Relaxed structures: Cu6TaVTe8

In Cu6TaVTe8, every Te atom was replaced by S or Se. Each began in the structure of Cu6TaVTe8, and the atoms and the lattice relaxed within its symmetry.

Cu6TaVTe8 (P-4m2), relaxed in LDA+U (VASP):
{"group": "P-4m2", "cell": {"a": 8.185, "c": 5.785}, "sites": [["Cu", "1a", 0, 0, 0], ["Cu", "1b", 0.5, 0.5, 0], ["Cu", "4i", 0.2507, 0.2507, 0.5], ["Ta", "1c", 0.5, 0.5, 0.5], ["Te", "4j", 0, 0.2534, 0.2467], ["Te", "4k", 0.2373, 0.5, 0.7629], ["V", "1d", 0, 0, 0.5]]}

Cu6TaVS8 (P-4m2), relaxed in r2SCAN (our DFT code):
{"group": "P-4m2", "cell": {"a": 7.686, "c": 5.438}, "sites": [["Cu", "1a", 0, 0, 0], ["Cu", "1b", 0.5, 0.5, 0], ["Cu", "4i", 0.246, 0.246, 0.5], ["S", "4j", 0, 0.2336, 0.2647], ["S", "4k", 0.2546, 0.5, 0.7438], ["Ta", "1c", 0.5, 0.5, 0.5], ["V", "1d", 0, 0, 0.5]]}

Cu6TaVS8 (P-4m2), relaxed in PBEsol (our DFT code):
{"group": "P-4m2", "cell": {"a": 7.6, "c": 5.378}, "sites": [["Cu", "1a", 0, 0, 0], ["Cu", "1b", 0.5, 0.5, 0], ["Cu", "4i", 0.2462, 0.2462, 0.5], ["S", "4j", 0, 0.2358, 0.2624], ["S", "4k", 0.252, 0.5, 0.7462], ["Ta", "1c", 0.5, 0.5, 0.5], ["V", "1d", 0, 0, 0.5]]}

Cu6TaVS8 (P-4m2), relaxed in HSE06 (VASP):
{"group": "P-4m2", "cell": {"a": 7.791, "c": 5.513}, "sites": [["Cu", "1a", 0, 0, 0], ["Cu", "1b", 0.5, 0.5, 0], ["Cu", "4i", 0.2461, 0.2461, 0.5], ["S", "4j", 0, 0.228, 0.2703], ["S", "4k", 0.2593, 0.5, 0.739], ["Ta", "1c", 0.5, 0.5, 0.5], ["V", "1d", 0, 0, 0.5]]}

Cu6TaVSe8 (P-4m2), relaxed in r2SCAN (our DFT code):
{"group": "P-4m2", "cell": {"a": 7.954, "c": 5.626}, "sites": [["Cu", "1a", 0, 0, 0], ["Cu", "1b", 0.5, 0.5, 0], ["Cu", "4i", 0.2477, 0.2477, 0.5], ["Se", "4j", 0, 0.2404, 0.2584], ["Se", "4k", 0.2488, 0.5, 0.7501], ["Ta", "1c", 0.5, 0.5, 0.5], ["V", "1d", 0, 0, 0.5]]}

Cu6TaVSe8 (P-4m2), relaxed in PBEsol (our DFT code):
{"group": "P-4m2", "cell": {"a": 7.851, "c": 5.554}, "sites": [["Cu", "1a", 0, 0, 0], ["Cu", "1b", 0.5, 0.5, 0], ["Cu", "4i", 0.2478, 0.2478, 0.5], ["Se", "4j", 0, 0.2435, 0.2553], ["Se", "4k", 0.2455, 0.5, 0.7533], ["Ta", "1c", 0.5, 0.5, 0.5], ["V", "1d", 0, 0, 0.5]]}

Cu6TaVSe8 (P-4m2), relaxed in LDA+U (VASP):
{"group": "P-4m2", "cell": {"a": 7.783, "c": 5.505}, "sites": [["Cu", "1a", 0, 0, 0], ["Cu", "1b", 0.5, 0.5, 0], ["Cu", "4i", 0.2485, 0.2485, 0.5], ["Se", "4j", 0, 0.244, 0.255], ["Se", "4k", 0.2452, 0.5, 0.7538], ["Ta", "1c", 0.5, 0.5, 0.5], ["V", "1d", 0, 0, 0.5]]}

Cu6TaVSe8 (P-4m2), relaxed in HSE06 (VASP):
{"group": "P-4m2", "cell": {"a": 8.063, "c": 5.704}, "sites": [["Cu", "1a", 0, 0, 0], ["Cu", "1b", 0.5, 0.5, 0], ["Cu", "4i", 0.248, 0.248, 0.5], ["Se", "4j", 0, 0.2346, 0.2643], ["Se", "4k", 0.2537, 0.5, 0.7451], ["Ta", "1c", 0.5, 0.5, 0.5], ["V", "1d", 0, 0, 0.5]]}
